Relaxed structures from a DFT study of Cu on Si's site at the Si core of the basal 90° Shockley partial in SiC (P63mc)

They can include metastable forms and reference structures, such as a clean host or a free molecule. Learned potentials proposed many of the starting structures, and made any amorphous part.

The defect in the dipole's cell (C448CuSi447, net moment 1 μB), relaxed in r2SCAN:
896
Lattice="19.5527 -20.1928 -1.5565 17.7566 20.1928 1.5522 0 0 12.3107" pbc="T T T"
Si 8.974 -2.386 -0.184
C 8.889 -5.503 -0.063
C 17.573 -17.965 -0.019
Si 19.367 -17.342 -0.012
C 19.453 -15.45 -0.013
Si 15.938 -14.793 -0.015
Si 21.242 -14.825 -0.013
C 15.97 -12.904 -0.013
C 21.283 -12.922 -0.013
Si 14.207 -12.271 -0.014
Si 19.512 -12.288 -0.012
Si 24.853 -12.312 -0.019
C 14.205 -10.399 -0.014
C 19.521 -10.396 -0.011
C 24.865 -10.401 -0.013
Si 12.43 -9.787 -0.015
Si 17.743 -9.764 -0.011
Si 23.084 -9.758 -0.011
Si 28.433 -9.762 -0.015
C 12.412 -7.914 -0.019
C 17.721 -7.872 -0.009
C 23.076 -7.848 -0.007
C 28.441 -7.832 -0.008
Si 8.883 -7.352 -0.035
Si 14.172 -7.28 -0.011
Si 19.491 -7.24 -0.007
Si 24.857 -7.202 -0.006
Si 30.231 -7.204 -0.016
C 14.131 -5.404 -0.007
C 19.438 -5.351 -0.003
C 24.829 -5.292 0
C 30.254 -5.283 -0.02
Si 10.644 -4.886 -0.018
Si 5.408 -4.812 -0.022
Si 15.876 -4.747 -0.003
Si 21.204 -4.706 -0.003
Si 32.074 -4.686 -0.014
Si 26.619 -4.63 0.024
C 10.653 -3.055 -0.007
C 5.489 -2.926 -0.019
C 15.775 -2.857 0.006
C 21.092 -2.812 -0.002
C 32.15 -2.778 -0.02
Si 13.991 -2.253 0.007
Si 3.788 -2.239 0.01
Si 19.273 -2.199 0.002
Si 24.679 -2.128 0.022
Si 30.358 -2.104 -0.035
C 13.788 -0.366 0.031
C 19.069 -0.314 0.007
C 36.003 -0.303 -0.01
C 26.571 -2.703 0.071
C 4.052 -0.346 0.069
Si 5.931 0.243 0.122
Si 11.994 0.229 0.073
Si 27.157 0.585 0.225
Si 9.407 0.204 1.203
C 8.071 -3.027 1.363
C 8.969 2.095 1.413
C 20.228 -17.981 1.529
C 22.118 -15.467 1.528
C 16.803 -15.433 1.523
Si 23.919 -14.852 1.521
Si 18.583 -14.809 1.524
C 13.328 -12.878 1.526
C 18.623 -12.913 1.526
C 23.953 -12.941 1.521
Si 16.857 -12.28 1.525
Si 22.178 -12.297 1.525
C 11.55 -10.407 1.525
C 16.86 -10.397 1.526
C 22.191 -10.396 1.528
C 27.54 -10.41 1.523
Si 9.773 -9.805 1.523
Si 15.085 -9.774 1.526
Si 20.409 -9.762 1.529
Si 25.76 -9.757 1.526
C 9.765 -7.941 1.511
C 15.064 -7.891 1.526
C 20.392 -7.862 1.532
C 25.761 -7.835 1.532
Si 11.53 -7.323 1.526
Si 16.825 -7.255 1.53
Si 22.168 -7.226 1.533
Si 27.546 -7.19 1.535
C 6.256 -5.456 1.515
C 11.509 -5.462 1.53
C 16.774 -5.37 1.535
C 22.121 -5.331 1.536
C 27.55 -5.269 1.547
Si 8.029 -4.876 1.457
Si 13.243 -4.785 1.531
Si 18.529 -4.725 1.536
Si 23.894 -4.673 1.539
Si 29.371 -4.648 1.531
C 2.886 -2.871 1.54
C 13.168 -2.895 1.545
C 18.416 -2.833 1.54
C 23.786 -2.779 1.54
C 29.424 -2.738 1.528
Si 6.372 -2.358 1.526
Si 11.397 -2.31 1.528
Si 16.614 -2.216 1.546
Si 21.951 -2.173 1.54
Si 33.106 -2.172 1.522
C 1.341 -0.317 1.548
C 21.719 -0.293 1.541
C 33.344 -0.279 1.493
Si 19.916 0.326 1.546
Si 35.152 0.337 1.519
Cu 25.156 0.426 1.506
Si 29.866 0.425 1.494
C 3.351 2.193 1.549
C 19.739 2.219 1.548
C 30.066 2.302 1.545
Si 5.181 2.796 1.544
Si 10.755 2.757 1.517
Si 16.16 2.821 1.55
Si 31.851 2.899 1.535
C 5.248 4.696 1.535
C 10.69 4.66 1.532
C 16.072 4.712 1.545
C 21.404 4.746 1.549
C 31.918 4.783 1.537
Si 7.057 5.307 1.509
Si 12.472 5.315 1.541
Si 17.843 5.354 1.546
Si 28.434 5.466 1.544
C 7.078 7.228 1.527
C 12.445 7.226 1.542
C 17.8 7.25 1.545
C 23.123 7.277 1.547
C 28.43 7.329 1.539
Si 10.656 7.853 1.538
Si 16.015 7.869 1.544
Si 21.345 7.884 1.545
Si 26.653 7.917 1.546
C 10.658 9.772 1.542
C 16.007 9.765 1.544
C 21.33 9.763 1.543
C 26.645 9.778 1.537
Si 14.23 10.402 1.544
Si 19.559 10.394 1.544
Si 24.868 10.383 1.54
C 14.25 12.31 1.546
C 19.572 12.286 1.544
C 24.866 12.251 1.535
Si 16.039 12.93 1.546
Si 21.347 12.898 1.542
C 16.093 14.825 1.547
C 21.388 14.78 1.542
Si 17.889 15.45 1.548
Si 16.251 17.995 1.549
Si 27.613 -2.1 1.592
C 11.157 -0.42 1.594
C 16.398 -0.331 1.563
Si 3.15 0.302 1.566
Si 14.576 0.285 1.586
C 14.387 2.178 1.553
C 24.967 2.414 1.57
Si 21.486 2.86 1.552
Si 26.686 2.991 1.605
C 26.679 4.852 1.567
Si 23.156 5.394 1.553
C 18 17.347 1.553
C 27.977 -0.209 1.684
C 6.744 -0.523 1.758
C 8.277 -0.527 2.471
Si 8.808 -2.357 2.906
Si 8.883 -7.339 3.045
C 8.878 -5.479 3.02
C 30.762 -0.243 2.979
Si 32.53 0.364 3.033
Si 7.943 2.718 2.972
C 7.955 4.641 3.026
C 17.568 -17.964 3.058
Si 19.363 -17.342 3.065
C 19.45 -15.449 3.064
Si 15.949 -14.781 3.064
Si 21.24 -14.824 3.064
C 15.977 -12.897 3.065
C 21.282 -12.922 3.064
Si 14.21 -12.274 3.066
Si 19.511 -12.288 3.065
Si 24.855 -12.313 3.058
C 14.208 -10.402 3.066
C 19.52 -10.397 3.067
C 24.867 -10.402 3.064
Si 12.433 -9.791 3.063
Si 17.742 -9.766 3.067
Si 23.084 -9.758 3.067
Si 28.432 -9.761 3.065
C 12.419 -7.924 3.059
C 17.72 -7.873 3.069
C 23.075 -7.848 3.071
C 28.44 -7.832 3.074
Si 14.174 -7.281 3.064
Si 19.49 -7.241 3.071
Si 24.857 -7.202 3.071
Si 30.231 -7.204 3.073
C 14.134 -5.405 3.066
C 19.436 -5.352 3.075
C 24.828 -5.293 3.075
C 30.255 -5.284 3.079
Si 5.408 -4.818 3.064
Si 10.618 -4.83 3.05
Si 15.876 -4.745 3.074
Si 21.201 -4.707 3.075
Si 32.08 -4.694 3.071
Si 26.613 -4.621 3.078
C 5.494 -2.94 3.072
C 10.575 -2.935 3.058
C 15.773 -2.852 3.082
C 21.086 -2.815 3.077
C 32.166 -2.796 3.071
C 26.559 -2.69 3.08
Si 3.783 -2.248 3.079
Si 13.982 -2.247 3.088
Si 19.27 -2.198 3.08
Si 24.664 -2.1 3.063
Si 30.39 -2.112 3.061
C 3.971 -0.35 3.108
C 13.703 -0.365 3.143
C 19.055 -0.314 3.077
C 24.329 -0.26 3.124
C 35.993 -0.302 3.068
Si 5.765 0.24 3.146
Si 0.499 0.321 3.089
Si 17.255 0.311 3.089
Si 22.563 0.351 3.08
C 6.068 2.13 3.067
C 11.665 2.12 3.088
C 17.077 2.204 3.086
C 22.365 2.243 3.093
C 32.698 2.256 3.066
Si 2.485 2.829 3.091
Si 13.457 2.782 3.092
Si 18.834 2.841 3.084
Si 24.092 2.902 3.111
Si 34.478 2.87 3.07
Si 29.278 3.011 3.094
C 13.38 4.681 3.083
C 18.746 4.729 3.084
C 24.038 4.792 3.102
C 29.304 4.859 3.079
Si 9.76 5.278 3.066
Si 15.161 5.334 3.085
Si 20.506 5.371 3.085
Si 25.786 5.441 3.102
Si 31.072 5.442 3.079
C 9.759 7.207 3.076
C 15.124 7.239 3.083
C 20.466 7.261 3.084
C 25.773 7.31 3.088
Si 7.978 7.862 3.07
Si 13.335 7.86 3.083
Si 18.686 7.877 3.083
Si 23.996 7.901 3.085
Si 29.313 7.923 3.08
C 13.332 9.768 3.083
C 18.673 9.764 3.082
C 23.985 9.769 3.079
Si 11.553 10.419 3.081
Si 16.899 10.399 3.083
Si 22.212 10.389 3.081
C 11.567 12.345 3.084
C 16.918 12.298 3.084
C 22.217 12.27 3.08
Si 18.699 12.917 3.083
Si 23.99 12.868 3.073
Si 13.364 12.953 3.083
C 18.751 14.808 3.085
C 13.407 14.855 3.083
Si 20.537 15.427 3.084
Si 15.217 15.468 3.085
C 15.319 17.368 3.085
Si 18.908 17.979 3.092
Si 11.824 0.22 3.189
C 27.538 2.395 3.154
Si 27.823 0.581 3.444
Si 8.34 0.213 4.294
C 8.057 -3.006 4.496
Si 29.94 0.539 4.459
C 8.797 2.081 4.503
C 20.227 -17.979 4.603
Si 22.035 -17.36 4.608
C 22.118 -15.465 4.602
C 16.804 -15.434 4.602
Si 23.919 -14.851 4.596
Si 18.583 -14.809 4.604
C 13.324 -12.887 4.604
C 18.623 -12.913 4.605
C 23.953 -12.94 4.597
Si 16.858 -12.28 4.605
Si 22.178 -12.296 4.602
C 11.551 -10.407 4.602
C 16.86 -10.397 4.606
C 22.191 -10.396 4.605
C 27.539 -10.412 4.6
Si 9.774 -9.806 4.597
Si 15.085 -9.772 4.604
Si 20.409 -9.762 4.606
Si 25.76 -9.756 4.604
C 9.766 -7.943 4.583
C 15.063 -7.889 4.605
C 20.392 -7.862 4.609
C 25.76 -7.833 4.609
Si 11.529 -7.32 4.589
Si 16.825 -7.254 4.608
Si 22.169 -7.225 4.61
Si 27.542 -7.18 4.613
C 6.257 -5.462 4.597
C 11.508 -5.456 4.583
C 16.773 -5.37 4.612
C 22.123 -5.33 4.614
C 27.531 -5.246 4.625
Si 8.02 -4.867 4.556
Si 13.249 -4.796 4.605
Si 18.528 -4.725 4.614
Si 23.9 -4.674 4.615
Si 29.332 -4.605 4.607
C 2.888 -2.865 4.62
C 13.184 -2.916 4.616
C 18.415 -2.833 4.619
C 23.802 -2.781 4.618
C 29.329 -2.631 4.601
Si 11.416 -2.363 4.628
Si 6.375 -2.299 4.609
Si 16.615 -2.216 4.621
Si 21.948 -2.17 4.616
Si 33.117 -2.174 4.601
C 1.355 -0.318 4.637
C 16.41 -0.33 4.628
C 21.672 -0.293 4.604
C 33.338 -0.28 4.587
Si 14.6 0.287 4.644
Si 19.889 0.326 4.617
Si 35.146 0.338 4.606
Si 25.087 0.377 4.634
C 3.366 2.188 4.633
C 14.402 2.18 4.626
C 19.724 2.22 4.624
C 30.138 2.387 4.614
Si 10.686 2.684 4.6
Si 5.201 2.781 4.627
Si 16.167 2.824 4.625
Si 21.469 2.862 4.623
Si 31.888 2.936 4.612
C 10.657 4.619 4.612
C 5.255 4.686 4.615
C 16.076 4.714 4.623
C 21.396 4.749 4.625
C 26.664 4.838 4.647
C 31.94 4.809 4.614
Si 7.064 5.293 4.588
Si 12.455 5.295 4.618
Si 17.845 5.355 4.623
Si 23.144 5.412 4.627
Si 28.426 5.452 4.628
C 7.08 7.221 4.604
C 12.437 7.215 4.619
C 17.802 7.251 4.622
C 23.117 7.288 4.623
C 28.428 7.32 4.621
Si 10.654 7.854 4.615
Si 16.016 7.87 4.621
Si 21.341 7.888 4.623
Si 26.652 7.916 4.624
C 10.658 9.772 4.619
C 16.008 9.765 4.621
C 21.328 9.766 4.62
C 26.644 9.776 4.615
Si 14.23 10.405 4.621
Si 19.558 10.395 4.621
Si 24.869 10.385 4.617
C 14.25 12.313 4.621
C 19.571 12.286 4.622
C 24.867 12.255 4.612
Si 16.039 12.931 4.622
Si 21.346 12.897 4.62
C 16.092 14.826 4.623
C 21.387 14.779 4.621
Si 17.889 15.451 4.624
C 17.998 17.35 4.63
Si 16.247 17.995 4.625
Si 27.369 -2.063 4.671
C 6.593 -0.403 4.688
Si 3.177 0.297 4.665
C 24.962 2.281 4.653
Si 26.666 2.978 4.678
C 11.027 -0.534 4.838
C 26.876 -0.232 4.803
C 9.484 -0.554 5.514
Si 8.974 -2.386 5.971
C 17.577 -17.965 6.136
Si 19.369 -17.342 6.142
C 19.454 -15.449 6.142
Si 15.94 -14.793 6.14
Si 21.243 -14.824 6.143
C 15.971 -12.903 6.142
C 21.283 -12.922 6.142
Si 14.207 -12.271 6.141
Si 19.513 -12.288 6.143
Si 24.853 -12.312 6.136
C 14.206 -10.399 6.142
C 19.521 -10.397 6.144
C 24.865 -10.401 6.142
Si 12.43 -9.787 6.14
Si 17.743 -9.764 6.144
Si 23.083 -9.758 6.144
Si 28.433 -9.763 6.139
C 12.412 -7.914 6.136
C 17.721 -7.872 6.146
C 23.075 -7.848 6.149
C 28.441 -7.834 6.146
Si 8.883 -7.352 6.12
Si 14.172 -7.28 6.144
Si 19.49 -7.241 6.148
Si 24.857 -7.202 6.15
Si 30.233 -7.207 6.137
C 8.889 -5.503 6.092
C 14.131 -5.403 6.148
C 30.258 -5.29 6.131
Si 10.645 -4.886 6.137
Si 5.407 -4.812 6.134
Si 32.078 -4.69 6.141
C 10.653 -3.055 6.148
C 5.488 -2.926 6.136
C 32.158 -2.784 6.134
Si 30.37 -2.11 6.119
C 24.226 -0.266 6.142
C 36.001 -0.303 6.14
C 30.635 -0.217 6.06
Si 22.484 0.346 6.145
Si 32.488 0.372 6.112
C 11.692 2.121 6.144
C 32.697 2.257 6.147
Si 7.954 2.722 6.091
C 7.958 4.644 6.126
Si 9.761 5.282 6.146
Si 7.978 7.861 6.147
C 19.436 -5.352 6.152
C 24.829 -5.293 6.158
Si 15.876 -4.746 6.152
Si 21.201 -4.707 6.153
Si 26.615 -4.621 6.186
C 15.777 -2.855 6.161
C 21.083 -2.814 6.156
C 26.56 -2.687 6.245
Si 13.992 -2.253 6.162
Si 3.788 -2.239 6.165
Si 19.266 -2.197 6.159
Si 24.634 -2.118 6.178
C 13.789 -0.365 6.187
C 4.052 -0.346 6.225
C 19.051 -0.313 6.167
Si 11.994 0.229 6.229
Si 0.493 0.322 6.162
Si 17.243 0.311 6.175
C 6.098 2.139 6.183
C 17.071 2.204 6.168
C 22.348 2.245 6.161
C 27.518 2.358 6.222
Si 13.47 2.794 6.156
Si 18.83 2.84 6.165
Si 24.065 2.935 6.161
Si 34.479 2.868 6.152
Si 29.268 2.95 6.169
C 13.385 4.688 6.158
C 18.744 4.728 6.164
C 24.029 4.805 6.162
C 29.295 4.823 6.163
Si 15.164 5.337 6.16
Si 20.504 5.371 6.164
Si 25.782 5.447 6.177
Si 31.064 5.428 6.155
C 9.76 7.21 6.153
C 15.126 7.24 6.16
C 20.465 7.261 6.163
C 25.77 7.314 6.165
Si 13.336 7.859 6.157
Si 18.685 7.877 6.162
Si 23.994 7.904 6.162
Si 29.312 7.924 6.157
C 13.334 9.765 6.158
C 18.672 9.765 6.161
C 23.984 9.771 6.157
Si 11.555 10.414 6.158
Si 16.899 10.399 6.161
Si 22.211 10.39 6.159
C 11.573 12.333 6.161
C 16.917 12.298 6.161
C 22.217 12.27 6.158
Si 13.367 12.949 6.162
Si 18.699 12.918 6.161
Si 23.991 12.866 6.152
C 13.413 14.85 6.163
C 18.751 14.809 6.162
Si 20.537 15.43 6.162
Si 15.22 15.467 6.163
C 15.326 17.366 6.164
Si 18.909 17.98 6.172
Si 5.931 0.243 6.277
Si 27.165 0.542 6.518
Si 9.407 0.204 7.358
C 8.071 -3.027 7.518
Si 8.029 -4.876 7.612
C 33.355 -0.28 7.645
Si 25.08 0.537 7.563
C 8.969 2.095 7.569
C 20.228 -17.98 7.685
C 22.119 -15.467 7.683
C 16.807 -15.431 7.678
Si 23.92 -14.852 7.677
Si 18.585 -14.808 7.68
C 13.328 -12.878 7.68
C 18.624 -12.912 7.681
C 23.953 -12.941 7.677
Si 16.858 -12.279 7.68
Si 22.178 -12.297 7.681
C 11.55 -10.406 7.68
C 16.86 -10.397 7.682
C 22.191 -10.396 7.683
C 27.54 -10.411 7.678
Si 9.773 -9.805 7.678
Si 15.085 -9.773 7.681
Si 20.408 -9.763 7.684
Si 25.76 -9.758 7.681
C 9.765 -7.94 7.666
C 15.064 -7.891 7.681
C 20.391 -7.863 7.687
C 25.762 -7.836 7.687
Si 11.53 -7.322 7.681
Si 16.825 -7.255 7.686
Si 22.167 -7.228 7.688
Si 27.548 -7.192 7.689
C 6.256 -5.456 7.671
C 11.509 -5.462 7.685
C 16.773 -5.37 7.69
C 22.118 -5.334 7.692
C 27.556 -5.272 7.699
Si 13.243 -4.785 7.687
Si 18.528 -4.725 7.693
Si 23.89 -4.681 7.693
Si 29.382 -4.658 7.684
C 2.885 -2.871 7.695
C 13.169 -2.895 7.7
C 18.415 -2.832 7.7
C 23.773 -2.79 7.7
C 29.453 -2.761 7.682
Si 6.372 -2.358 7.681
Si 11.397 -2.31 7.683
Si 16.613 -2.216 7.704
Si 21.938 -2.177 7.699
Si 33.113 -2.174 7.676
C 11.157 -0.42 7.75
C 1.338 -0.317 7.702
C 16.398 -0.33 7.724
C 21.69 -0.295 7.703
Si 3.148 0.302 7.721
Si 14.575 0.285 7.745
Si 19.896 0.327 7.708
Si 35.156 0.337 7.672
Si 29.928 0.395 7.662
C 3.351 2.193 7.704
C 14.387 2.178 7.71
C 19.729 2.219 7.705
C 30.086 2.289 7.704
C 24.914 2.39 7.709
Si 5.181 2.796 7.699
Si 10.755 2.757 7.672
Si 16.16 2.821 7.707
Si 21.472 2.863 7.702
Si 31.86 2.896 7.691
Si 26.662 2.998 7.747
C 5.248 4.696 7.69
C 10.69 4.659 7.687
C 16.072 4.712 7.702
C 21.399 4.749 7.705
C 31.922 4.782 7.693
C 26.667 4.853 7.723
Si 7.057 5.307 7.664
Si 12.472 5.315 7.697
Si 17.843 5.354 7.703
Si 23.148 5.406 7.708
Si 28.427 5.464 7.697
C 7.078 7.228 7.682
C 12.445 7.226 7.697
C 17.801 7.25 7.701
C 23.12 7.284 7.703
C 28.427 7.327 7.694
Si 10.656 7.853 7.694
Si 16.015 7.869 7.7
Si 21.343 7.887 7.701
Si 26.652 7.92 7.7
C 10.658 9.772 7.697
C 16.007 9.765 7.699
C 21.329 9.765 7.698
C 26.645 9.78 7.692
Si 14.23 10.402 7.699
Si 19.558 10.396 7.699
Si 24.867 10.384 7.695
C 14.25 12.309 7.7
C 19.571 12.287 7.699
C 24.866 12.252 7.69
Si 16.039 12.93 7.7
Si 21.347 12.898 7.697
C 16.093 14.825 7.701
C 21.388 14.781 7.697
Si 17.889 15.45 7.703
C 18 17.347 7.707
Si 16.25 17.994 7.702
Si 27.659 -2.097 7.752
C 6.744 -0.523 7.913
C 28.162 -0.241 7.871
C 8.277 -0.527 8.627
Si 8.808 -2.357 9.061
C 24.418 -0.241 9.139
Si 7.942 2.718 9.127
C 17.571 -17.964 9.217
Si 19.364 -17.341 9.222
C 19.451 -15.448 9.22
Si 15.952 -14.779 9.218
Si 21.241 -14.823 9.22
C 15.978 -12.895 9.22
C 21.282 -12.922 9.219
Si 14.21 -12.273 9.22
Si 19.511 -12.288 9.221
Si 24.855 -12.314 9.214
C 14.208 -10.401 9.221
C 19.52 -10.396 9.223
C 24.867 -10.402 9.22
Si 12.433 -9.791 9.218
Si 17.742 -9.766 9.222
Si 23.084 -9.759 9.222
Si 28.433 -9.763 9.219
C 12.419 -7.924 9.215
C 17.72 -7.873 9.224
C 23.076 -7.848 9.226
C 28.442 -7.834 9.228
Si 8.883 -7.339 9.2
Si 14.174 -7.281 9.219
Si 19.49 -7.241 9.226
Si 24.858 -7.204 9.226
Si 30.234 -7.208 9.229
C 8.878 -5.478 9.175
C 14.134 -5.405 9.222
C 19.436 -5.352 9.231
C 24.832 -5.295 9.227
C 30.261 -5.291 9.236
Si 5.408 -4.818 9.22
Si 10.618 -4.83 9.205
Si 15.875 -4.745 9.229
Si 21.201 -4.708 9.232
Si 32.085 -4.698 9.226
Si 26.621 -4.628 9.227
C 5.494 -2.94 9.228
C 10.575 -2.935 9.213
C 15.772 -2.852 9.239
C 21.085 -2.815 9.24
C 32.18 -2.802 9.228
C 26.573 -2.696 9.224
Si 3.783 -2.248 9.235
Si 13.982 -2.247 9.245
Si 19.27 -2.2 9.24
Si 24.683 -2.123 9.2
Si 30.411 -2.114 9.216
C 19.063 -0.315 9.248
C 35.993 -0.301 9.226
C 30.82 -0.25 9.156
Si 0.499 0.321 9.245
Si 22.568 0.357 9.213
Si 32.562 0.362 9.198
C 6.067 2.13 9.222
C 11.665 2.12 9.244
C 17.078 2.204 9.245
C 22.361 2.245 9.242
C 32.711 2.256 9.224
Si 2.486 2.83 9.246
Si 13.457 2.782 9.248
Si 18.835 2.841 9.244
Si 34.485 2.872 9.226
Si 29.281 3.007 9.234
C 7.955 4.641 9.182
C 13.38 4.681 9.238
C 18.746 4.729 9.242
C 29.303 4.858 9.23
Si 9.76 5.278 9.221
Si 15.161 5.334 9.241
Si 20.506 5.371 9.244
Si 31.073 5.442 9.231
C 9.759 7.207 9.231
C 15.124 7.238 9.239
C 20.466 7.261 9.241
C 25.771 7.317 9.243
Si 7.979 7.861 9.225
Si 13.335 7.86 9.238
Si 18.686 7.877 9.24
Si 23.994 7.904 9.241
Si 29.312 7.924 9.233
C 13.333 9.767 9.238
C 18.673 9.765 9.238
C 23.983 9.771 9.235
Si 11.553 10.418 9.236
Si 16.899 10.399 9.238
Si 22.211 10.39 9.237
C 11.568 12.342 9.239
C 16.918 12.298 9.239
C 22.216 12.271 9.235
Si 18.699 12.918 9.239
Si 23.99 12.869 9.229
Si 13.365 12.951 9.238
C 18.751 14.808 9.241
C 13.409 14.851 9.238
Si 20.537 15.427 9.239
Si 15.219 15.467 9.24
C 15.324 17.366 9.24
Si 18.907 17.979 9.247
C 3.97 -0.35 9.263
C 13.702 -0.365 9.3
Si 5.764 0.24 9.301
Si 11.823 0.22 9.345
Si 17.258 0.311 9.253
C 27.532 2.386 9.287
Si 24.074 2.933 9.255
C 24.034 4.804 9.256
Si 25.782 5.453 9.255
Si 27.889 0.575 9.555
Si 8.339 0.213 10.449
Si 29.972 0.551 10.606
C 9.766 -7.943 10.739
Si 11.529 -7.32 10.745
C 11.508 -5.456 10.738
Si 8.02 -4.867 10.711
C 8.057 -3.006 10.652
Si 25.138 0.386 10.712
C 8.796 2.081 10.658
Si 7.064 5.293 10.743
C 20.227 -17.979 10.76
Si 22.035 -17.36 10.764
C 22.118 -15.465 10.758
C 16.803 -15.434 10.758
Si 23.919 -14.851 10.752
Si 18.583 -14.809 10.76
C 13.325 -12.885 10.759
C 18.623 -12.913 10.76
C 23.953 -12.94 10.752
Si 16.858 -12.279 10.76
Si 22.178 -12.296 10.758
C 11.551 -10.406 10.757
C 16.86 -10.396 10.762
C 22.191 -10.396 10.761
C 27.539 -10.412 10.755
Si 9.774 -9.806 10.753
Si 15.085 -9.772 10.76
Si 20.409 -9.761 10.762
Si 25.76 -9.757 10.759
C 15.063 -7.889 10.76
C 20.393 -7.861 10.764
C 25.76 -7.834 10.765
Si 16.825 -7.255 10.763
Si 22.17 -7.225 10.765
Si 27.544 -7.184 10.767
C 6.256 -5.462 10.752
C 16.773 -5.37 10.768
C 22.127 -5.328 10.769
C 27.535 -5.252 10.776
Si 13.249 -4.796 10.761
Si 18.528 -4.726 10.77
Si 23.905 -4.674 10.767
Si 29.337 -4.609 10.76
C 2.888 -2.865 10.775
C 13.182 -2.917 10.772
C 18.414 -2.834 10.777
C 23.819 -2.772 10.761
C 29.335 -2.633 10.75
Si 11.416 -2.363 10.783
Si 6.375 -2.299 10.764
Si 16.615 -2.217 10.778
Si 21.965 -2.175 10.772
Si 33.12 -2.173 10.76
Si 27.387 -2.079 10.809
C 6.593 -0.403 10.843
C 1.355 -0.317 10.793
C 16.411 -0.331 10.787
C 21.745 -0.292 10.767
C 33.349 -0.28 10.758
Si 3.177 0.297 10.82
Si 14.601 0.287 10.801
Si 19.921 0.327 10.778
Si 35.152 0.338 10.769
C 3.365 2.188 10.788
C 14.403 2.18 10.782
C 19.736 2.218 10.783
C 24.969 2.283 10.773
C 30.145 2.399 10.763
Si 10.685 2.684 10.756
Si 5.201 2.781 10.782
Si 16.168 2.824 10.782
Si 21.481 2.859 10.785
Si 31.895 2.943 10.763
Si 26.667 2.993 10.803
C 10.656 4.619 10.767
C 5.255 4.686 10.77
C 16.076 4.714 10.779
C 21.402 4.746 10.783
C 26.666 4.845 10.794
C 31.943 4.813 10.768
Si 12.455 5.295 10.774
Si 17.845 5.355 10.78
Si 23.148 5.41 10.788
Si 28.428 5.457 10.777
C 7.08 7.22 10.76
C 12.437 7.215 10.774
C 17.802 7.251 10.778
C 23.119 7.287 10.782
C 28.428 7.322 10.774
Si 10.654 7.854 10.771
Si 16.016 7.87 10.777
Si 21.342 7.888 10.78
Si 26.652 7.918 10.779
C 10.658 9.772 10.774
C 16.008 9.765 10.777
C 21.329 9.766 10.776
C 26.644 9.777 10.77
Si 14.23 10.404 10.776
Si 19.558 10.395 10.777
Si 24.869 10.386 10.772
C 14.25 12.312 10.778
C 19.57 12.286 10.777
C 24.867 12.256 10.767
Si 16.039 12.93 10.778
Si 21.346 12.897 10.775
C 16.092 14.826 10.779
C 21.387 14.779 10.776
Si 17.889 15.451 10.78
C 17.999 17.35 10.786
Si 16.248 17.995 10.782
C 26.908 -0.24 10.883
C 11.026 -0.534 10.994
C 9.483 -0.554 11.669
C 24.346 -0.285 12.205
C 30.609 -0.208 12.226
Si 7.954 2.722 12.246
Si 0.494 0.322 12.32
Si 17.252 0.31 12.328
Si 22.571 0.357 12.328
Si 32.481 0.375 12.274
C 6.098 2.139 12.338
C 11.692 2.121 12.299
C 17.077 2.203 12.323
C 22.375 2.243 12.322
C 32.692 2.259 12.304
Si 13.469 2.794 12.311
Si 18.836 2.838 12.322
Si 24.104 2.904 12.322
Si 34.478 2.869 12.308
Si 29.276 2.964 12.31
C 7.958 4.644 12.281
C 13.385 4.688 12.313
C 18.747 4.727 12.319
C 24.042 4.79 12.319
C 29.295 4.83 12.314
Si 9.761 5.282 12.301
Si 15.163 5.338 12.315
Si 20.507 5.369 12.321
Si 25.788 5.443 12.334
Si 31.067 5.432 12.308
C 9.76 7.21 12.308
C 15.125 7.24 12.315
C 20.466 7.259 12.318
C 25.773 7.311 12.32
Si 7.978 7.861 12.302
Si 13.336 7.859 12.312
Si 18.686 7.876 12.317
Si 23.996 7.902 12.319
Si 29.313 7.926 12.311
C 13.334 9.765 12.314
C 18.673 9.764 12.316
C 23.985 9.769 12.313
Si 11.555 10.414 12.314
Si 16.899 10.398 12.316
Si 22.212 10.389 12.314
C 11.573 12.333 12.318
C 16.917 12.298 12.317
C 22.217 12.269 12.313
Si 13.367 12.949 12.319
Si 18.699 12.918 12.316
Si 23.991 12.866 12.308
C 13.413 14.85 12.321
C 18.751 14.809 12.318
Si 20.537 15.43 12.318
Si 15.221 15.467 12.32
C 15.328 17.366 12.322
Si 18.909 17.98 12.328
C 27.517 2.371 12.35
